Relaxed crystal structures

YbSi (Cmcm), relaxed in r2SCAN:
{"group": "Cmcm", "cell": {"a": 4.34, "b": 10.483, "c": 3.829}, "sites": [["Yb", "4c", 0, 0.1401, 0.25], ["Si", "4c", 0, 0.4281, 0.25]]}
